Relaxed crystal structures

KGe3P3 (C2/m), relaxed in r2SCAN+rVV10:
{"group": "C2/m", "cell": {"a": 18.243, "b": 3.631, "c": 9.966, "beta": 85.62}, "sites": [["Ge", "4i", 0.3632, 0, 0.9868], ["Ge", "4i", 0.272, 0, 0.8172], ["Ge", "4i", 0.9397, 0, 0.6941], ["P", "4i", 0.8557, 0, 0.1361], ["P", "4i", 0.4649, 0, 0.8389], ["P", "4i", 0.8033, 0, 0.6771], ["K", "4i", 0.6093, 0, 0.5864]]}

NaGe3P3 (Pnma), relaxed in r2SCAN+rVV10:
{"group": "Pnma", "cell": {"a": 9.417, "b": 3.65, "c": 17.16}, "sites": [["Ge", "4c", 0.0233, 0.25, 0.1238], ["Ge", "4c", 0.8228, 0.25, 0.0321], ["Ge", "4c", 0.2646, 0.25, 0.7789], ["P", "4c", 0.8225, 0.25, 0.8934], ["P", "4c", 0.9001, 0.25, 0.2377], ["P", "4c", 0.3127, 0.25, 0.9249], ["Na", "4c", 0.4409, 0.25, 0.097]]}

KGe5P7 (P2/m), relaxed in r2SCAN+rVV10:
{"group": "P2/m", "cell": {"a": 12.459, "b": 3.567, "c": 13.09, "beta": 90.73}, "sites": [["K", "1a", 0, 0, 0], ["K", "1g", 0.5, 0, 0.5], ["Ge", "2n", 0.1708, 0.5, 0.2895], ["Ge", "2m", 0.2965, 0, 0.097], ["Ge", "2m", 0.4273, 0, 0.247], ["Ge", "2n", 0.2977, 0.5, 0.8424], ["Ge", "2m", 0.0895, 0, 0.7208], ["P", "2n", 0.1753, 0.5, 0.11], ["P", "2n", 0.3489, 0.5, 0.342], ["P", "2m", 0.0779, 0, 0.3642], ["P", "2n", 0.1107, 0.5, 0.8332], ["P", "2m", 0.2394, 0, 0.6089], ["P", "2n", 0.34, 0.5, 0.6664], ["P", "2m", 0.3754, 0, 0.9296]]}

LiGe3P3 (P4/m), relaxed in r2SCAN+rVV10:
{"group": "P4/m", "cell": {"a": 13.294, "c": 3.597}, "sites": [["Li", "4j", 0.461, 0.2003, 0], ["Ge", "4k", 0.0633, 0.307, 0.5], ["Ge", "4j", 0.2165, 0.1628, 0], ["Ge", "4j", 0.3057, 0.3328, 0], ["P", "4k", 0.1061, 0.1363, 0.5], ["P", "4k", 0.2103, 0.4033, 0.5], ["P", "4j", 0.3479, 0.041, 0]]}

KNa3Ge12P12 (P4/m), relaxed in r2SCAN+rVV10:
{"group": "P4/m", "cell": {"a": 13.163, "c": 3.615}, "sites": [["Na", "1a", 0, 0, 0], ["K", "1c", 0.5, 0.5, 0], ["Na", "2f", 0, 0.5, 0.5], ["Ge", "4k", 0.1693, 0.2807, 0.5], ["Ge", "4j", 0.2679, 0.0885, 0], ["Ge", "4j", 0.4047, 0.2261, 0], ["P", "4k", 0.1544, 0.1035, 0.5], ["P", "4k", 0.3395, 0.3268, 0.5], ["P", "4j", 0.3443, 0.9252, 0]]}

LiGe3P3 (I4/m), relaxed in r2SCAN+rVV10:
{"group": "I4/m", "cell": {"a": 19.069, "c": 3.572}, "sites": [["Li", "8h", 0.3504, 0.1006, 0], ["Ge", "8h", 0.4497, 0.7087, 0], ["Ge", "8h", 0.0941, 0.1743, 0], ["Ge", "8h", 0.0854, 0.3064, 0], ["P", "8h", 0.5344, 0.621, 0], ["P", "8h", 0.5034, 0.8191, 0], ["P", "8h", 0.2101, 0.129, 0]]}

NaGe3P3 (P4/m), relaxed in r2SCAN+rVV10:
{"group": "P4/m", "cell": {"a": 14.128, "c": 3.602}, "sites": [["Na", "4j", 0.0761, 0.3123, 0], ["Ge", "4j", 0.2116, 0.5645, 0], ["Ge", "4k", 0.1905, 0.7875, 0.5], ["Ge", "4k", 0.2956, 0.3502, 0.5], ["P", "4j", 0.1217, 0.7028, 0], ["P", "4j", 0.3739, 0.6003, 0], ["P", "4k", 0.1724, 0.4654, 0.5]]}

KNaLi2Ge12P12 (Pm), relaxed in r2SCAN+rVV10:
{"group": "Pm", "cell": {"a": 12.921, "b": 3.605, "c": 13.067, "beta": 90.16}, "sites": [["Na", "1a", 0.0056, 0, -0.0107], ["K", "1b", 0.4908, 0.5, 0.5035], ["Li", "1a", 0.4521, 0, 0.2079], ["Li", "1a", 0.8023, 0, 0.4627], ["Ge", "1b", 0.0704, 0.5, 0.3207], ["Ge", "1b", 0.6809, 0.5, 0.0622], ["Ge", "1b", 0.9349, 0.5, 0.6862], ["Ge", "1b", 0.3247, 0.5, 0.9295], ["Ge", "1a", 0.2306, 0, 0.1688], ["Ge", "1a", 0.8345, 0, 0.2276], ["Ge", "1a", 0.756, 0, 0.8304], ["Ge", "1a", 0.1788, 0, 0.7584], ["Ge", "1a", 0.3066, 0, 0.351], ["Ge", "1a", 0.6576, 0, 0.3127], ["Ge", "1a", 0.6764, 0, 0.6534], ["Ge", "1a", 0.3637, 0, 0.6914], ["P", "1b", 0.1163, 0.5, 0.1474], ["P", "1b", 0.8544, 0.5, 0.1148], ["P", "1b", 0.8716, 0.5, 0.8541], ["P", "1b", 0.1523, 0.5, 0.873], ["P", "1b", 0.2147, 0.5, 0.4258], ["P", "1b", 0.5874, 0.5, 0.2152], ["P", "1b", 0.7827, 0.5, 0.5897], ["P", "1b", 0.4338, 0.5, 0.7899], ["P", "1a", 0.3582, 0, 0.039], ["P", "1a", 0.9622, 0, 0.3569], ["P", "1a", 0.6286, 0, 0.9612], ["P", "1a", 0.0389, 0, 0.638]]}

K2Li4SrGe24P24 (P4/m), relaxed in r2SCAN:
{"group": "P4/m", "cell": {"a": 13.234, "c": 7.227}, "sites": [["Sr", "1b", 0, 0, 0.5], ["K", "2h", 0.5, 0.5, 0.2495], ["Li", "4j", 0.4553, 0.1953, 0], ["Ge", "8l", 0.0682, 0.3153, 0.2566], ["Ge", "4j", 0.2277, 0.1642, 0], ["Ge", "4k", 0.2427, 0.1734, 0.5], ["Ge", "4j", 0.3066, 0.3398, 0], ["Ge", "4k", 0.3148, 0.3535, 0.5], ["P", "8l", 0.1239, 0.1474, 0.2588], ["P", "8l", 0.2137, 0.4139, 0.2487], ["P", "4j", 0.3504, 0.0335, 0], ["P", "4k", 0.3628, 0.0382, 0.5]]}

K2Li4SrGe24P24 (P4/m), relaxed in r2SCAN+rVV10:
{"group": "P4/m", "cell": {"a": 13.067, "c": 7.207}, "sites": [["Sr", "1b", 0, 0, 0.5], ["K", "2h", 0.5, 0.5, 0.247], ["Li", "4j", 0.453, 0.1991, 0], ["Ge", "8l", 0.0679, 0.3187, 0.2574], ["Ge", "4j", 0.2289, 0.1658, 0], ["Ge", "4k", 0.2443, 0.175, 0.5], ["Ge", "4j", 0.308, 0.3439, 0], ["Ge", "4k", 0.3181, 0.356, 0.5], ["P", "8l", 0.1238, 0.1485, 0.2588], ["P", "8l", 0.215, 0.4185, 0.2507], ["P", "4j", 0.354, 0.0344, 0], ["P", "4k", 0.3673, 0.0402, 0.5]]}

K2Li4SrGe8Si16P24 (P4/m), relaxed in r2SCAN:
{"group": "P4/m", "cell": {"a": 13.061, "c": 7.093}, "sites": [["Sr", "1b", 0, 0, 0.5], ["K", "2h", 0.5, 0.5, 0.2502], ["Li", "4j", 0.4554, 0.1914, 0], ["Si", "8l", 0.0694, 0.3113, 0.2557], ["Si", "4j", 0.2265, 0.1618, 0], ["Si", "4k", 0.2389, 0.1697, 0.5], ["Ge", "4j", 0.3042, 0.3351, 0], ["Ge", "4k", 0.3133, 0.3467, 0.5], ["P", "8l", 0.1252, 0.1472, 0.2567], ["P", "8l", 0.2091, 0.4106, 0.25], ["P", "4j", 0.3432, 0.0304, 0], ["P", "4k", 0.3534, 0.0345, 0.5]]}

Cs2Li4SrGe24P24 (P4/m), relaxed in r2SCAN+rVV10:
{"group": "P4/m", "cell": {"a": 13.269, "c": 7.221}, "sites": [["Sr", "1b", 0, 0, 0.5], ["Cs", "2h", 0.5, 0.5, 0.2475], ["Li", "4j", 0.4563, 0.1945, 0], ["Ge", "8l", 0.0671, 0.3141, 0.2564], ["Ge", "4j", 0.2244, 0.1621, 0], ["Ge", "4k", 0.2383, 0.1706, 0.5], ["Ge", "4j", 0.3036, 0.3347, 0], ["Ge", "4k", 0.3115, 0.3478, 0.5], ["P", "8l", 0.1202, 0.1457, 0.2577], ["P", "8l", 0.2127, 0.4113, 0.2484], ["P", "4j", 0.3491, 0.0346, 0], ["P", "4k", 0.3613, 0.039, 0.5]]}

Cs2Li4SrGe16Si8P24 (P4/m), relaxed in r2SCAN+rVV10:
{"group": "P4/m", "cell": {"a": 13.199, "c": 7.158}, "sites": [["Sr", "1b", 0, 0, 0.5], ["Cs", "2h", 0.5, 0.5, 0.2475], ["Li", "4j", 0.4563, 0.1869, 0], ["Si", "8l", 0.0696, 0.3106, 0.2556], ["Ge", "4j", 0.2248, 0.1607, 0], ["Ge", "4k", 0.238, 0.1692, 0.5], ["Ge", "4j", 0.3037, 0.3344, 0], ["Ge", "4k", 0.3105, 0.3477, 0.5], ["P", "8l", 0.1186, 0.1467, 0.2569], ["P", "8l", 0.2084, 0.4088, 0.2483], ["P", "4j", 0.3452, 0.0272, 0], ["P", "4k", 0.3556, 0.031, 0.5]]}
